Relaxed structures: amorphous SiO2/HfO2 with an oxide layer of 50% Bi and 50% Ti

Each slab has the added oxide between SiO2 below and HfO2 above. Learned potentials melted, quenched and relaxed it. DFT then relaxed only its middle, for up to 12 steps.

A slab (Bi4Hf24O110Si24Ti4), relaxed in r2SCAN:
166
Lattice="10.5 0 0 0 10.5 0 0 0 29" pbc="T T F"
O 7.008 1.477 5.148
O 7.602 4.289 5.181
O 7.91 9.407 5.233
O 3.692 1.853 5.348
O 3.615 4.779 5.448
O 8.846 6.849 5.406
O 2.352 7.379 5.524
O 5.194 10.15 5.552
O 0.074 8.82 5.756
O 2.514 9.981 5.85
Si 6.789 10.482 5.792
Si 7.038 2.917 5.918
Si 9.007 8.393 5.959
Si 3.836 0.393 6.102
Si 3.943 3.288 6.102
Si 7.943 5.652 6.053
Si 1.629 8.667 6.244
Si 2.973 6.073 6.271
O 6.534 6.389 6.365
O 5.534 3.272 6.458
O 1.665 5.462 7.022
O 8.116 2.613 7.084
O 2.869 3.189 7.332
O 4.109 6.675 7.277
O 8.678 5.124 7.417
O 6.96 10.434 7.413
O 0.127 3.354 7.636
O 8.649 8.45 7.557
O 3.984 0.674 7.707
Si 5.672 6.67 7.697
Si 1.584 4.051 7.8
Si 9.042 3.619 7.931
O 1.655 8.47 7.87
Si 7.398 9.168 8.333
O 6.181 8.06 8.392
O 5.913 5.393 8.665
Si 3.709 0.628 9.304
O 1.642 4.133 9.428
Si 1.845 8.618 9.439
O 8.793 3.29 9.457
O 2.992 9.733 9.675
O 2.838 1.868 9.83
O 7.833 9.7 9.772
O 0.417 9.128 10.059
O 5.059 0.701 10.207
O 2.2 7.276 10.232
Si 5.7 5.199 10.314
Si 1.804 2.91 10.473
O 4.131 5.224 10.587
O 6.606 3.926 10.683
O 0.462 2.027 10.812
Si 8.213 3.864 10.827
O 8.949 5.313 11.014
Si 7.83 9.668 11.372
O 6.19 6.291 11.5
Si 0.188 8.979 11.64
Bi 3.65 6.943 11.714
Si 5.218 0.638 11.833
O 2.208 3.525 11.897
O 7.669 8.205 11.898
O 9.391 10.087 11.873
O 6.782 0.157 12.022
O 8.532 2.803 11.998
Ti 9.844 1.582 12.139
O 10.28 7.491 12.092
Si 9.591 6.023 12.336
O 1.45 9.603 12.405
O 4.177 9.948 12.369
O 5.107 1.954 12.723
Si 6.991 7.019 12.756
O 0.186 5.011 12.917
Si 1.714 4.482 13.091
O 2.688 5.783 13.187
O 8.291 6.194 13.306
Si 2.812 9.9 13.308
O 10.468 1.771 13.718
O 6.057 7.514 13.943
O 2.731 0.835 13.973
O 2.851 8.659 14.34
O 1.901 3.729 14.496
Bi 5.467 1.654 14.853
O 7.438 2.328 14.901
O 7.037 9.926 15.191
Bi 1.43 1.762 15.374
Ti 5.996 8.651 15.588
Bi 3.364 5.24 15.691
O 9.994 0.338 15.881
Ti 8.851 1.793 15.855
O 4.712 3.481 15.982
O 10.003 3.13 16.12
O 4.579 9.814 16.107
O 4.509 7.064 16.183
Ti 2.744 8.498 16.228
O 1.553 7.155 16.595
O 1.646 9.724 16.934
O 6.468 8.355 17.501
O 6.161 1.543 17.735
O 8.812 1.567 17.786
O 1.064 4.897 17.831
O 9.442 8.483 17.82
O 3.666 1.546 17.901
O 3.711 5.074 17.887
O 6.212 5.07 17.9
O 9.035 5.125 17.887
Hf 10.338 10.381 17.886
O 0.902 1.666 17.969
Hf 10.422 6.646 17.972
Hf 5.065 3.3 18.092
O 3.759 8.53 18.061
Hf 4.936 10.393 18.084
Hf 10.284 3.369 18.214
Hf 5.107 6.785 18.192
Hf 7.848 8.522 19.266
Hf 7.557 1.487 19.382
Hf 2.345 1.566 19.42
Hf 2.393 5.027 19.426
Hf 7.653 5.076 19.375
O 1.287 6.92 19.42
O 6.515 10.171 19.423
Hf 2.427 8.605 19.524
O 1.226 10.191 19.496
O 6.534 3.26 19.574
O 6.607 6.903 19.609
O 9.043 10.323 19.72
O 1.264 3.33 19.756
O 3.802 3.331 19.794
O 9.026 3.28 19.827
O 9.127 6.81 19.797
O 3.829 6.749 19.873
O 3.787 10.342 19.861
O 7.931 1.544 21.504
O 2.681 1.561 21.504
O 7.931 5.045 21.498
O 2.682 5.055 21.498
O 7.931 8.548 21.502
O 2.681 8.563 21.501
O 5.211 1.552 21.697
O 10.461 1.554 21.7
O 5.21 5.052 21.694
O 10.46 5.052 21.7
O 5.21 8.555 21.696
O 10.459 8.557 21.701
Hf 4.095 3.303 21.983
Hf 9.346 3.302 21.985
Hf 4.099 6.804 21.979
Hf 9.348 6.801 21.985
Hf 4.094 10.305 21.986
Hf 9.345 10.304 21.988
Hf 6.68 1.547 23.088
Hf 1.431 1.557 23.091
Hf 6.683 5.047 23.084
Hf 1.436 5.055 23.086
Hf 6.682 8.548 23.087
Hf 1.433 8.558 23.088
O 0.286 3.307 23.516
O 2.729 3.31 23.459
O 5.534 3.3 23.511
O 7.976 3.296 23.456
O 0.291 6.806 23.511
O 2.732 6.807 23.452
O 5.538 6.801 23.508
O 7.98 6.792 23.457
O 0.284 10.309 23.517
O 2.727 10.309 23.461
O 5.533 10.3 23.514
O 7.976 10.293 23.462

A slab (Bi4Hf24O110Si24Ti4), relaxed in r2SCAN:
166
Lattice="10.5 0 0 0 10.5 0 0 0 29" pbc="T T F"
O 0.666 5.363 5.04
O 9.705 2.914 5.122
O 2.442 7.147 5.41
O 10.183 0.298 5.549
O 4.953 0.424 5.481
O 7.594 1.298 5.56
O 0.193 8.203 5.646
O 2.316 9.972 5.647
Si 9.18 1.547 5.899
Si 10.303 4.247 5.856
O 4.221 5.457 5.888
Si 0.956 6.766 5.863
O 5.508 2.968 6.016
O 4.506 8.368 6.108
Si 0.749 9.684 6.112
Si 6.073 1.426 6.163
O 6.653 5.391 6.153
Si 3.874 9.891 6.183
O 9.153 5.271 6.314
Si 3.725 6.947 6.346
Si 5.353 4.503 6.533
O 0.578 3.699 7.177
Si 7.882 5.614 7.159
O 9.308 1.839 7.497
O 0.909 6.389 7.462
O 6.154 0.969 7.728
O 0.769 9.697 7.745
O 3.804 10.355 7.747
O 7.91 7.113 7.809
O 3.369 6.848 7.942
O 5.13 4.514 8.154
Si 10.492 2.656 8.272
O 7.689 4.542 8.38
Si 2.011 6.292 8.648
Si 4.909 0.551 8.697
O 1.204 1.643 8.65
Si 0.793 0.121 9.061
Si 6.315 4.643 9.265
O 2.181 4.847 9.378
Si 7.686 7.125 9.42
O 4.324 1.837 9.496
O 9.913 3.421 9.552
O 9.788 0.198 9.698
O 7.527 8.656 9.776
O 6.409 6.17 9.851
O 1.572 7.292 9.867
O 5.477 10.148 9.903
O 8.989 6.545 10.18
O 1.777 10.18 10.261
O 6.159 3.501 10.394
Si 4.848 2.607 10.831
Si 6.654 9.528 10.807
Si 2.392 4.487 10.956
Si 10.063 3.391 11.149
Si 9.322 0.419 11.233
O 3.717 3.679 11.247
O 7.761 0.075 11.427
O 1.129 3.633 11.515
Si 1.611 7.137 11.484
O 9.539 1.971 11.698
Si 9.22 6.175 11.735
O 2.57 5.867 11.811
O 9.209 4.55 11.865
O 6.018 8.595 11.931
Si 1.52 9.995 11.861
O 0.187 6.722 12.114
O 10.396 10.078 12.137
O 5.037 1.705 12.152
O 2.054 8.499 12.219
O 2.284 0.597 12.737
O 8.186 6.816 12.75
Ti 6.57 7.491 13.291
Ti 3.923 1.003 13.512
O 5.476 6.133 13.492
O 4.538 9.953 14.088
Bi 4.499 4.678 14.689
O 6.696 8.627 14.693
Bi 9.823 1.946 14.803
O 3.806 1.929 15.033
Bi 0.446 5.239 15.032
O 9.081 4.121 15.193
O 6.198 3.336 15.276
O 1.077 3.233 15.405
Si 5.393 9.328 15.372
O 10.09 8.514 15.451
O 1.013 0.725 15.629
O 2.891 5.897 16
O 4.445 8.179 15.97
Bi 1.598 9.239 15.985
O 8.067 6.611 16.2
O 5.808 0.07 16.311
O 5.549 5.64 16.308
Hf 7.49 4.658 16.406
O 8.86 1.349 16.497
Hf 5.431 1.996 16.705
O 0.153 6.218 16.836
Ti 9.272 7.729 16.84
Hf 2.032 2.1 16.895
Ti 4.144 6.627 17.053
O 3.09 0.282 17.299
O 3.802 3.098 17.353
O 6.678 3.259 17.747
O 8.224 9.13 17.794
O 0.497 9.177 17.814
O 8.688 4.617 18.047
Hf 9.413 0.346 18.092
O 1.175 3.725 18.093
O 0.675 1.304 18.339
O 4.111 8.205 18.453
Hf 0.08 5.386 18.688
O 4.27 5.598 18.747
O 5.242 1.473 18.779
O 9.472 7.164 19.012
Hf 4 10.393 19.014
O 8.507 1.539 19.323
Hf 4.309 3.368 19.4
O 1.522 6.617 19.358
Hf 7.87 3.368 19.47
O 6.646 6.769 19.576
Hf 7.8 8.355 19.649
O 2.926 1.664 19.651
Hf 0.828 8.383 19.671
Hf 1.17 2.631 19.823
Hf 4.792 7.15 19.937
O 5.961 9.299 20.11
O 6.072 4.004 20.222
O 9.828 4.056 20.179
O 2.508 9.483 20.169
O 9.585 9.519 20.16
O 2.576 4.081 20.252
O 0.854 2.934 21.827
O 4.357 2.931 21.823
O 7.855 2.935 21.822
O 0.863 8.184 21.809
O 4.357 8.182 21.82
O 7.856 8.185 21.813
O 0.86 0.214 22.006
O 4.361 0.21 22.019
O 7.858 0.212 22.013
O 0.862 5.459 22.012
O 4.359 5.459 22.012
O 7.86 5.462 22.01
Hf 2.61 4.343 22.306
Hf 6.11 4.345 22.302
Hf 9.608 4.347 22.307
Hf 2.609 9.596 22.298
Hf 6.11 9.597 22.303
Hf 9.609 9.6 22.292
Hf 0.858 1.679 23.407
Hf 4.36 1.682 23.408
Hf 7.859 1.683 23.406
Hf 0.862 6.936 23.395
Hf 4.361 6.93 23.403
Hf 7.861 6.935 23.398
O 2.606 0.533 23.827
O 6.112 0.533 23.834
O 9.611 0.535 23.823
O 2.609 2.975 23.782
O 6.107 2.976 23.777
O 9.603 2.979 23.784
O 2.612 5.785 23.828
O 6.11 5.783 23.826
O 9.611 5.79 23.826
O 2.604 8.228 23.773
O 6.113 8.225 23.775
O 9.611 8.23 23.763

A slab (Bi4Hf24O110Si24Ti4), relaxed in r2SCAN:
166
Lattice="10.5 0 0 0 10.5 0 0 0 30" pbc="T T F"
O 6.724 8.22 5.436
O 9.567 7.525 5.457
O 1.742 6.793 5.913
O 4.538 7.1 5.957
Si 8.147 7.855 6.225
Si 0.199 6.823 6.435
Si 5.357 8.448 6.374
O 7.968 3.675 6.606
O 10.166 5.298 6.685
Si 3.17 6.574 6.685
O 4.016 9.436 6.716
O 6.979 1.038 6.898
O 5.403 3.307 6.886
O 3.407 5.007 6.937
O 8.493 9.266 7.007
O 7.877 6.436 7.07
Si 6.842 2.643 7.234
Si 8.683 5.002 7.291
O 6.141 8.973 7.731
Si 7.304 10.127 7.719
O 0.11 7.643 7.837
Si 4.506 4.257 7.852
O 3.148 7.397 8.09
Si 3.329 9.028 8.164
O 1.824 9.548 8.414
O 6.963 2.756 8.843
O 5.345 5.358 8.766
O 3.683 3.305 8.863
O 8.854 4.557 8.864
Si 0.592 8.653 9.001
O 7.638 0.006 9.245
O 9.391 1.949 9.491
O 4.172 9.455 9.48
O 10.077 9.801 9.484
Si 8.355 3.178 9.6
Si 9.04 0.411 10.017
O 1.21 7.61 10.083
Si 2.914 2.864 10.181
O 1.291 3.189 10.24
O 3.372 1.356 10.325
Si 5.467 5.829 10.319
O 6.716 6.866 10.395
O 9.319 6.97 10.649
Si 3.524 10.321 10.715
O 4.121 6.535 10.929
O 8.098 3.37 11.19
Si 0.321 6.944 11.231
O 2.036 9.885 11.216
O 5.822 4.607 11.362
Si 7.934 6.952 11.452
O 9.009 0.35 11.605
O 3.12 3.779 11.57
Si 1.468 3.997 11.674
O 0.881 5.499 11.656
O 4.529 10.173 11.95
Si 7.205 4.272 12.179
O 7.979 5.663 12.416
O 0.369 8.032 12.445
Si 3.952 6.994 12.477
O 7.83 8.183 12.493
Si 1.602 9.122 12.577
O 2.873 8.146 12.849
O 0.927 3.214 12.957
O 5.379 7.559 12.958
Si 4.99 0.156 13.419
O 3.46 5.831 13.492
O 6.492 10.023 13.537
O 4.879 1.717 13.577
Si 6.615 8.393 13.567
Bi 9.353 10.263 13.602
O 6.929 3.732 13.683
O 1.062 10.144 13.687
O 9.405 1.778 14.056
Si 0.015 2.915 14.256
Bi 4.644 3.623 14.382
O 4.165 9.892 14.611
O 9.659 4.222 14.669
O 6.839 7.934 15.062
Bi 2.969 6.833 15.335
Ti 7.991 4.037 15.403
O 0.998 2.499 15.508
O 1.547 5.447 15.728
O 4.715 5.749 15.939
O 7.787 5.633 15.998
O 6.102 3.431 16.172
O 3.446 3.282 16.311
O 5.93 0.623 16.435
Ti 4.485 10.089 16.396
O 9.954 10.252 16.365
Hf 6.402 6.86 16.713
Hf 0.941 0.829 16.759
O 2.609 10.12 16.87
O 8.513 3.049 16.972
Hf 1.644 4.032 17.064
O 4.973 8.507 17.145
Hf 6.769 2.065 17.538
Ti 4.585 4.285 17.539
O 7.413 8.127 17.927
O 0.638 2.444 18.092
O 3.064 4.808 18.256
O 5.433 5.83 18.319
Bi 9.407 9.043 18.354
O 0.417 5.061 18.461
O 4.441 0.1 18.637
O 7.703 0.121 18.584
O 5.086 2.728 18.621
O 0.947 0.03 18.699
O 8.049 5.434 18.765
Hf 9.283 3.873 18.922
O 1.47 7.779 18.945
Hf 2.669 9.331 18.883
Hf 6.006 9.143 19.085
O 7.53 2.704 19.33
O 4.176 8.18 19.649
O 9.47 7.477 20.033
Hf 0.803 6.272 20.073
Hf 0.954 1.417 20.191
Hf 4.289 1.444 20.167
O 2.651 2.465 20.17
Hf 4.625 6.281 20.196
Hf 8.134 1.12 20.341
Ti 7.937 6.382 20.294
O 6.512 7.682 20.339
O 9.77 2.467 20.359
O 6.169 0.162 20.647
O 2.712 10.442 20.629
O 9.621 5.072 20.712
O 2.701 5.621 20.681
O 9.727 10.428 20.662
O 6.216 5.19 20.789
O 0.944 1.162 22.346
O 4.455 1.163 22.343
O 7.949 1.169 22.343
O 0.952 6.412 22.338
O 4.447 6.414 22.34
O 7.948 6.417 22.337
O 0.95 3.882 22.534
O 4.448 3.884 22.53
O 7.949 3.889 22.538
O 0.947 9.134 22.535
O 4.448 9.136 22.54
O 7.947 9.139 22.534
Hf 2.699 5 22.821
Hf 6.197 5.003 22.82
Hf 9.7 5.001 22.821
Hf 2.697 10.249 22.826
Hf 6.198 10.255 22.828
Hf 9.697 10.254 22.827
Hf 0.948 2.415 23.929
Hf 4.449 2.417 23.925
Hf 7.948 2.416 23.929
Hf 0.947 7.662 23.924
Hf 4.447 7.663 23.927
Hf 7.947 7.667 23.922
O 2.7 1.12 24.295
O 6.202 1.122 24.303
O 9.695 1.121 24.304
O 6.196 3.565 24.35
O 2.698 6.368 24.296
O 6.197 6.371 24.295
O 9.7 6.37 24.292
O 2.699 3.562 24.351
O 9.699 3.564 24.352
O 2.695 8.81 24.354
O 6.198 8.813 24.353
O 9.696 8.812 24.351

A slab (Bi4Hf24O110Si24Ti4), relaxed in r2SCAN:
166
Lattice="10.5 0 0 0 10.5 0 0 0 29" pbc="T T F"
O 8.241 4.316 5.136
O 5.349 4.508 5.268
O 0.232 5.026 5.255
O 10.277 2.437 5.657
O 2.716 5.594 5.669
O 0.695 7.567 5.725
Si 9.689 3.949 5.841
O 0.072 10.287 5.904
Si 6.854 4.629 5.95
O 8.18 1.117 6.098
Si 1.188 6.043 6.073
O 2.595 9.152 6.084
Si 3.985 4.705 6.194
O 5.634 1.477 6.317
O 3.477 3.138 6.432
Si 0.996 9.025 6.392
Si 9.772 1.103 6.455
O 6.851 6.189 6.46
O 5.046 8.304 6.897
Si 7.044 1.832 7.012
Si 4.295 1.884 7.13
O 6.988 3.467 7.102
Si 3.743 9.258 7.233
O 3.729 0.395 7.447
O 4.532 5.652 7.444
Si 5.669 6.847 7.4
O 9.613 4.097 7.468
O 0.929 5.877 7.684
O 0.747 9.041 8.003
O 9.845 1.242 8.107
O 7.288 1.22 8.508
O 4.702 2.615 8.514
Si 10.188 5.199 8.507
O 3.22 8.6 8.627
O 8.946 6.193 8.791
O 6.398 7.083 8.825
Si 8.7 1.097 9.252
Si 1.758 8.884 9.26
O 6.343 4.636 9.418
Si 7.375 5.945 9.504
Si 4.972 3.736 9.673
O 0.606 4.485 9.677
O 3.524 4.544 9.801
O 8.6 10.109 9.87
O 1.63 10.342 9.997
O 1.482 7.719 10.349
O 8.929 2.197 10.456
Si 2.033 4.395 10.509
O 5.342 2.97 11.079
O 7.74 6.028 11.072
O 2.133 2.992 11.283
Si 8.702 9.679 11.424
Si 0.977 10.376 11.457
O 10.262 9.324 11.575
O 1.861 5.502 11.683
Si 2.015 7.102 11.774
O 3.587 7.469 11.923
O 7.816 8.457 11.86
O 0.345 1.318 11.99
Si 9.238 1.841 12.032
O 8.371 0.498 12.31
Si 7.75 6.935 12.416
Si 5.003 2.508 12.584
O 2.02 10.004 12.582
O 3.805 1.335 12.706
O 6.28 6.883 13.1
O 1.19 7.506 13.117
O 9.148 2.878 13.248
Bi 2.113 2.409 13.255
O 4.238 3.812 13.397
Ti 4.641 7.602 13.386
O 6.217 1.865 13.462
O 8.805 6.501 13.54
O 4.772 9.394 13.619
Ti 1.156 9.227 14.047
O 9.975 9.67 14.276
O 4.132 6.198 14.436
Ti 5.547 0.282 14.468
Si 4.606 4.69 14.751
O 7.143 9.963 14.948
O 6.234 4.556 15.011
Bi 10.486 6.372 15.001
O 2.264 10.326 15.112
Bi 8.004 2.846 15.161
O 1.492 8.104 15.636
Ti 8.735 9.784 15.691
O 4.725 0.794 15.928
O 8.958 4.688 15.892
Bi 7.129 6.361 15.864
O 9.229 1.021 16.024
O 3.774 4.15 15.98
O 9.227 7.822 16.009
O 4.078 8.296 16.053
Si 2.708 9.127 16.106
O 5.585 6.174 17.538
O 8.135 9.6 17.637
O 8.162 2.775 17.738
O 0.204 6.17 17.672
O 2.779 9.673 17.655
O 0.186 2.732 17.783
O 5.473 2.694 17.778
O 8.157 6.196 17.841
O 0.104 9.719 17.836
O 2.971 2.596 17.897
O 3.048 6.162 17.898
Hf 4.372 0.986 18.033
Hf 4.169 4.331 17.981
O 5.362 9.643 17.972
Hf 9.571 1.03 18.112
Hf 9.53 4.428 18.093
Hf 4.338 7.837 18.083
Hf 9.579 7.931 18.151
Hf 1.621 2.699 19.339
Hf 6.85 2.716 19.297
Hf 1.655 6.165 19.312
Hf 6.859 9.673 19.313
Hf 6.836 6.128 19.383
Hf 1.596 9.714 19.36
O 0.492 4.471 19.547
O 5.706 4.467 19.493
O 0.517 0.965 19.594
O 5.796 0.969 19.55
O 5.791 7.832 19.57
O 0.548 7.905 19.556
O 3.064 0.806 19.736
O 8.293 0.912 19.703
O 3.065 8.007 19.737
O 3.012 4.395 19.759
O 8.293 4.438 19.759
O 8.32 7.971 19.759
O 1.912 2.68 21.438
O 7.162 2.674 21.438
O 1.911 6.176 21.438
O 7.161 6.178 21.438
O 1.91 9.674 21.436
O 7.16 9.677 21.439
O 4.44 2.675 21.636
O 9.692 2.675 21.634
O 4.44 6.177 21.633
O 9.69 6.171 21.634
O 4.441 9.676 21.634
O 9.688 9.674 21.634
Hf 3.328 0.925 21.919
Hf 8.577 0.925 21.92
Hf 3.326 4.426 21.921
Hf 8.576 4.423 21.921
Hf 3.326 7.927 21.92
Hf 8.575 7.923 21.92
Hf 0.664 2.675 23.024
Hf 5.914 2.675 23.025
Hf 0.664 6.172 23.024
Hf 5.912 6.176 23.023
Hf 0.663 9.673 23.021
Hf 5.914 9.675 23.025
O 1.96 0.927 23.389
O 4.768 0.925 23.45
O 7.211 0.928 23.396
O 10.019 0.925 23.447
O 1.96 4.428 23.396
O 4.767 4.427 23.448
O 7.208 4.426 23.393
O 1.961 7.925 23.395
O 4.769 7.928 23.447
O 7.211 7.926 23.396
O 10.019 7.923 23.444
O 10.017 4.423 23.451

A slab (Bi4Hf24O110Si24Ti4), relaxed in r2SCAN:
166
Lattice="10.5 0 0 0 10.5 0 0 0 29" pbc="T T F"
O 6.974 1.133 5.055
O 4.211 0.313 5.236
O 9.504 0.503 5.245
O 8.792 3.213 5.245
O 1.548 0.157 5.28
Si 8.408 1.641 5.644
O 10.424 8.464 5.773
Si 5.689 0.572 5.906
O 9.564 5.928 5.894
Si 0.152 10.073 5.939
Si 2.854 0.858 5.952
O 3.076 2.492 6.027
Si 8.686 4.574 6.191
O 7.142 5.053 6.172
O 6.045 9.573 6.4
Si 9.586 7.378 6.67
O 4.683 4.481 6.789
O 8.088 7.968 6.77
O 5.433 1.809 6.943
Si 4.251 2.934 7.088
Si 5.97 5.375 7.236
O 8.391 1.663 7.279
O 5.741 6.997 7.315
Si 6.633 8.383 7.313
O 2.651 0.529 7.562
O 0.504 2.255 7.617
O 0.215 10.229 7.574
O 9.149 4.119 7.684
Si 9.465 2.589 8.081
Si 1.196 0.878 8.196
O 10.138 7.206 8.204
O 3.826 2.789 8.628
O 6.43 4.784 8.672
O 6.766 9.087 8.755
O 2.086 6.542 9.646
Si 0.485 6.984 9.572
O 9.236 2.469 9.665
O 0.879 0.548 9.792
Si 4.148 2.806 10.202
Si 6.02 5.002 10.199
Si 7.246 9.532 10.235
O 8.861 9.719 10.193
O 10.068 5.841 10.288
O 4.647 5.885 10.27
O 0.617 8.432 10.268
Si 10.446 9.859 10.536
O 5.554 3.507 10.609
O 6.677 0.459 10.751
Si 3.268 6.581 10.788
O 4.237 1.34 10.858
O 2.917 3.563 10.944
O 7.308 5.617 10.928
O 3.803 8.034 11.302
O 6.516 8.449 11.252
Bi 10.324 3.053 11.384
Si 8.853 5.852 11.426
Si 5.492 0.861 11.777
O 2.658 5.817 12.118
O 9.023 7.299 12.082
Si 5.134 8.508 12.126
O 0.105 10.126 12.133
O 9.243 4.584 12.346
Si 2.968 4.246 12.436
O 9.191 1.797 12.625
O 4.945 10.052 12.563
O 5.963 1.949 12.872
O 4.453 4.167 13.071
Si 9.883 0.527 13.287
O 1.885 3.471 13.354
O 5.183 7.663 13.528
Si 5.239 2.988 13.895
Bi 9.391 7.738 14.093
O 8.821 10.049 14.11
O 0.616 0.993 14.298
O 7.546 6.835 14.327
O 4.052 2.15 14.623
Ti 2.256 2.2 14.837
Si 6.221 7.541 14.817
O 6.301 3.712 14.863
O 6.557 9.06 15.345
O 1.068 8.831 15.431
Bi 0.362 4.855 15.537
Bi 3.255 8.012 15.726
O 9.058 3.525 15.88
Ti 7.58 10.485 15.852
O 5.386 6.818 16.011
Ti 0.629 10.416 15.973
O 6.527 1.39 16.072
O 1.887 3.334 16.059
O 9.483 6.455 16.148
O 2.243 0.753 16.213
O 2.216 6.309 16.151
O 9.313 0.601 16.333
Ti 7.4 3.376 16.297
O 7.13 4.797 17.556
O 0.523 4.98 17.783
O 7.443 10.201 17.799
O 3.763 7.742 17.869
O 0.588 10.244 17.926
O 3.994 5.174 18.041
O 4.104 10.358 17.962
O 0.514 2.209 18.144
O 7.605 2.331 18.056
O 4.088 2.354 18.065
Hf 5.706 6.279 18.09
Hf 9.329 6.405 18.121
O 7.517 7.422 18.053
O 0.53 7.534 18.147
Hf 5.739 1.04 18.288
Hf 2.385 1.086 18.307
Hf 2.221 6.239 18.276
Hf 9.329 1.046 18.363
Hf 0.475 3.679 19.497
Hf 4.016 3.757 19.525
O 9.175 4.848 19.486
Hf 7.502 8.864 19.494
Hf 4.021 8.987 19.516
Hf 7.467 3.741 19.55
Hf 0.549 8.927 19.563
O 2.178 4.821 19.744
O 5.814 4.894 19.729
O 2.291 10.121 19.75
O 9.24 10.068 19.696
O 5.662 7.565 19.825
O 5.833 10.11 19.76
O 2.303 2.343 19.971
O 5.806 2.316 19.95
O 9.246 2.347 20.013
O 2.308 7.568 19.978
O 9.252 7.587 19.967
O 0.514 3.472 21.642
O 4.006 3.472 21.639
O 7.517 3.47 21.642
O 0.512 8.72 21.635
O 4.01 8.719 21.634
O 7.518 8.72 21.636
O 0.51 0.944 21.836
O 4.008 0.943 21.834
O 7.514 0.942 21.831
O 0.509 6.191 21.834
O 4.012 6.192 21.834
O 7.51 6.19 21.83
Hf 2.26 2.059 22.125
Hf 5.761 2.056 22.118
Hf 9.262 2.06 22.123
Hf 2.26 7.306 22.116
Hf 5.762 7.306 22.119
Hf 9.261 7.308 22.117
Hf 0.51 4.721 23.227
Hf 4.009 4.72 23.226
Hf 7.511 4.723 23.225
Hf 0.51 9.968 23.222
Hf 4.01 9.967 23.221
Hf 7.513 9.971 23.221
O 5.761 0.616 23.643
O 2.262 3.424 23.601
O 5.758 3.425 23.589
O 9.265 3.426 23.6
O 2.259 5.868 23.648
O 9.257 5.869 23.648
O 2.263 8.671 23.591
O 5.762 8.674 23.589
O 9.264 8.674 23.592
O 2.26 0.614 23.651
O 9.26 0.618 23.65
O 5.762 5.868 23.651
